Relaxed crystal structures

CaCu11 (I41/amd), relaxed in r2SCAN:
{"group": "I4_1/amd", "origin": 2, "cell": {"a": 9.933, "c": 6.443}, "sites": [["Ca", "4a", 0, 0.75, 0.125], ["Cu", "4b", 0, 0.25, 0.375], ["Cu", "8d", 0, 0, 0.5], ["Cu", "32i", 0.1235, 0.0437, 0.1836]]}

LaCd11 (I41/amd), relaxed in r2SCAN:
{"group": "I4_1/amd", "origin": 2, "cell": {"a": 11.861, "c": 7.702}, "sites": [["La", "4a", 0, 0.75, 0.125], ["Cd", "4b", 0, 0.25, 0.375], ["Cd", "8d", 0, 0, 0.5], ["Cd", "32i", 0.1204, 0.0464, 0.1727]]}

LaHg11 (I41/amd), relaxed in r2SCAN:
{"group": "I4_1/amd", "origin": 2, "cell": {"a": 13.711, "c": 6.837}, "sites": [["La", "4a", 0, 0.75, 0.125], ["Hg", "4b", 0, 0.25, 0.375], ["Hg", "8d", 0, 0, 0.5], ["Hg", "32i", 0.1201, 0.0835, 0.1296]]}

BaHg11 (I41/amd), no spin, relaxed in r2SCAN:
{"group": "I4_1/amd", "origin": 2, "cell": {"a": 12.232, "c": 8.613}, "sites": [["Ba", "4a", 0, 0.75, 0.125], ["Hg", "4b", 0, 0.25, 0.375], ["Hg", "8d", 0, 0, 0.5], ["Hg", "32i", 0.1214, 0.0537, 0.1601]]}

LaAu2Cd9 (I41/amd), relaxed in r2SCAN:
{"group": "I4_1/amd", "origin": 2, "cell": {"a": 11.759, "c": 7.533}, "sites": [["La", "4a", 0, 0.75, 0.125], ["Cd", "4b", 0, 0.25, 0.375], ["Au", "8d", 0, 0, 0.5], ["Cd", "32i", 0.1207, 0.0485, 0.1769]]}

LaAu2Cd8In (I41/amd), relaxed in r2SCAN:
{"group": "I4_1/amd", "origin": 2, "cell": {"a": 11.809, "c": 7.525}, "sites": [["La", "4a", 0, 0.75, 0.125], ["In", "4b", 0, 0.25, 0.375], ["Au", "8d", 0, 0, 0.5], ["Cd", "32i", 0.121, 0.0473, 0.1768]]}

LaAu2HgCd8 (I41/amd), relaxed in r2SCAN:
{"group": "I4_1/amd", "origin": 2, "cell": {"a": 11.818, "c": 7.505}, "sites": [["La", "4a", 0, 0.75, 0.125], ["Hg", "4b", 0, 0.25, 0.375], ["Au", "8d", 0, 0, 0.5], ["Cd", "32i", 0.1207, 0.0482, 0.1772]]}

LaAg2Cd8Tl (I41/amd), relaxed in r2SCAN:
{"group": "I4_1/amd", "origin": 2, "cell": {"a": 11.898, "c": 7.554}, "sites": [["La", "4a", 0, 0.75, 0.125], ["Tl", "4b", 0, 0.25, 0.375], ["Ag", "8d", 0, 0, 0.5], ["Cd", "32i", 0.121, 0.0445, 0.1788]]}

LaAg2Cd8Sn (I41/amd), relaxed in r2SCAN:
{"group": "I4_1/amd", "origin": 2, "cell": {"a": 11.916, "c": 7.512}, "sites": [["La", "4a", 0, 0.75, 0.125], ["Sn", "4b", 0, 0.25, 0.375], ["Ag", "8d", 0, 0, 0.5], ["Cd", "32i", 0.1211, 0.0445, 0.1792]]}

AcAg2Cd8Tl (I41/amd), relaxed in r2SCAN:
{"group": "I4_1/amd", "origin": 2, "cell": {"a": 11.981, "c": 7.591}, "sites": [["Ac", "4a", 0, 0.75, 0.125], ["Tl", "4b", 0, 0.25, 0.375], ["Ag", "8d", 0, 0, 0.5], ["Cd", "32i", 0.1214, 0.0435, 0.1811]]}

LaAg2Cd8In (I41/amd), relaxed in r2SCAN:
{"group": "I4_1/amd", "origin": 2, "cell": {"a": 11.822, "c": 7.523}, "sites": [["La", "4a", 0, 0.75, 0.125], ["In", "4b", 0, 0.25, 0.375], ["Ag", "8d", 0, 0, 0.5], ["Cd", "32i", 0.121, 0.0463, 0.1782]]}

LaAg2Cd8Tl (R-3m), relaxed in r2SCAN:
{"group": "R-3m", "cell": {"a": 13.278, "c": 16.047}, "sites": [["La", "9e", 0.5, 0, 0], ["Tl", "3a", 0, 0, 0], ["Tl", "6c", 0, 0, 0.3686], ["Ag", "18h", 0.2234, 0.7766, 0.1218], ["Cd", "18h", 0.0789, 0.9211, 0.1594], ["Cd", "18f", 0.2373, 0, 0], ["Cd", "18h", 0.8862, 0.1138, 0.2741], ["Cd", "18g", 0.6546, 0, 0.5]]}
